Relaxed structures: Fd-3m Ti2C(100) on Fd-3m LiZn(100)

1 cell of Ti2C(100) on 2 of LiZn(100), with [01-1] along [001]; the film is strained by −0.2% and −0.2% in the plane and +0.4% along its normal. The learned potential PET-MAD placed the film on the substrate, for up to three pairs of terminations. DFT then relaxed up to 6 Å on each side of the interface, with the rest of the substrate held and the rest of the film rigid, and the same atoms of each slab alone.

The interface (12 C, 16 Li, 24 Ti and 16 Zn atoms), relaxed in r2SCAN+rVV10:
68
Lattice="4.2967 4.2967 0 -4.2967 4.2967 0 0 0 38.4" pbc="T T F"
Li -2.151 4.3 7.567
Li 2.146 4.3 7.567
Zn -0.006 2.149 8.007
Zn -0.006 6.446 8.007
Zn -0.001 0.001 9.307
Zn -0.001 4.298 9.307
Li -2.151 2.151 9.403
Li 2.146 2.151 9.403
Zn -2.148 4.298 10.825
Zn 2.148 4.298 10.825
Li 0 2.149 10.908
Li 0 6.446 10.908
Zn -2.149 2.149 12.344
Zn 2.147 2.149 12.344
Li -4.296 4.297 12.337
Li 0.001 4.297 12.337
Zn 0.017 2.154 13.825
Li -2.146 4.311 13.85
Zn -0.019 6.441 13.828
Li 2.145 4.284 13.859
Li -2.146 2.159 15.283
Zn -4.292 4.299 15.325
Zn -0.007 4.297 15.313
Li -2.149 6.438 15.407
Li -0.068 2.172 16.791
Li 0.077 6.423 16.789
Zn -2.128 4.255 16.915
Zn 2.131 4.346 16.869
Zn 2.151 2.166 18.189
Li 4.281 4.295 18.217
Li 0.018 4.292 18.292
Zn -2.136 2.138 18.474
Ti 2.226 4.242 20.245
C -4.273 4.311 20.224
Ti -2.213 4.342 20.175
C -2.154 6.428 20.204
Ti 0.042 2.079 20.255
Ti -0.04 6.515 20.275
Ti 2.199 2.2 22.311
C 2.154 4.294 22.345
Ti 4.253 4.254 22.333
Ti 0.053 4.35 22.383
Ti 2.101 6.397 22.402
C -0.001 6.452 22.353
Ti 2.097 4.348 24.444
Ti 0.053 6.391 24.448
Ti -0.053 2.204 24.547
C 0.003 4.297 24.49
C 2.148 6.443 24.498
Ti -2.091 4.242 24.55
C 0.001 2.148 26.648
Ti -2.1 2.194 26.595
Ti -0.045 4.248 26.596
C -2.144 4.293 26.649
Ti -4.245 4.345 26.679
Ti -2.194 6.397 26.679
Ti 0.051 2.096 28.753
Ti -2.198 4.348 28.754
Ti 2.187 4.255 28.776
C -2.14 6.449 28.771
Ti -0.04 6.484 28.776
C -0.005 8.586 28.769
Ti 4.233 4.232 30.83
Ti 0.072 4.368 30.773
Ti 2.079 6.376 30.765
Ti -2.083 6.508 30.833
C 2.145 4.3 30.986
C 0.005 6.44 30.985

The strained slab of Fd-3m Ti2C(100) alone (12 C and 24 Ti atoms), relaxed in r2SCAN+rVV10:
36
Lattice="4.2967 4.2967 0 -4.2967 4.2967 0 0 0 24" pbc="T T F"
C 0.014 0.014 6.542
C 2.142 2.141 6.542
Ti 2.219 4.232 6.718
Ti -0.064 6.516 6.718
Ti 0.088 2.067 6.758
Ti -2.229 4.384 6.758
Ti 2.19 2.189 8.728
Ti 4.262 4.262 8.728
C 2.162 4.29 8.782
Ti 0.063 4.359 8.802
Ti 2.093 6.389 8.802
C -0.006 6.458 8.782
C -2.147 2.15 10.912
C 0.005 4.301 10.912
Ti 2.1 4.351 10.869
Ti 0.055 6.396 10.869
Ti -0.054 2.209 10.969
Ti -2.087 4.242 10.97
Ti -2.098 2.198 13.017
Ti -0.043 4.252 13.017
Ti 0.053 0.052 13.101
Ti 2.105 2.104 13.1
C 0.002 2.152 13.069
C -2.142 4.297 13.071
Ti 0.053 2.1 15.175
Ti 2.189 4.259 15.198
C 4.294 4.293 15.19
Ti -2.196 4.352 15.176
C -2.138 6.453 15.193
Ti -0.038 6.488 15.198
Ti 0.073 4.371 17.195
Ti 2.081 6.38 17.186
Ti 2.215 2.215 17.254
Ti 4.235 4.236 17.252
C 2.147 4.303 17.408
C 0.007 6.444 17.407
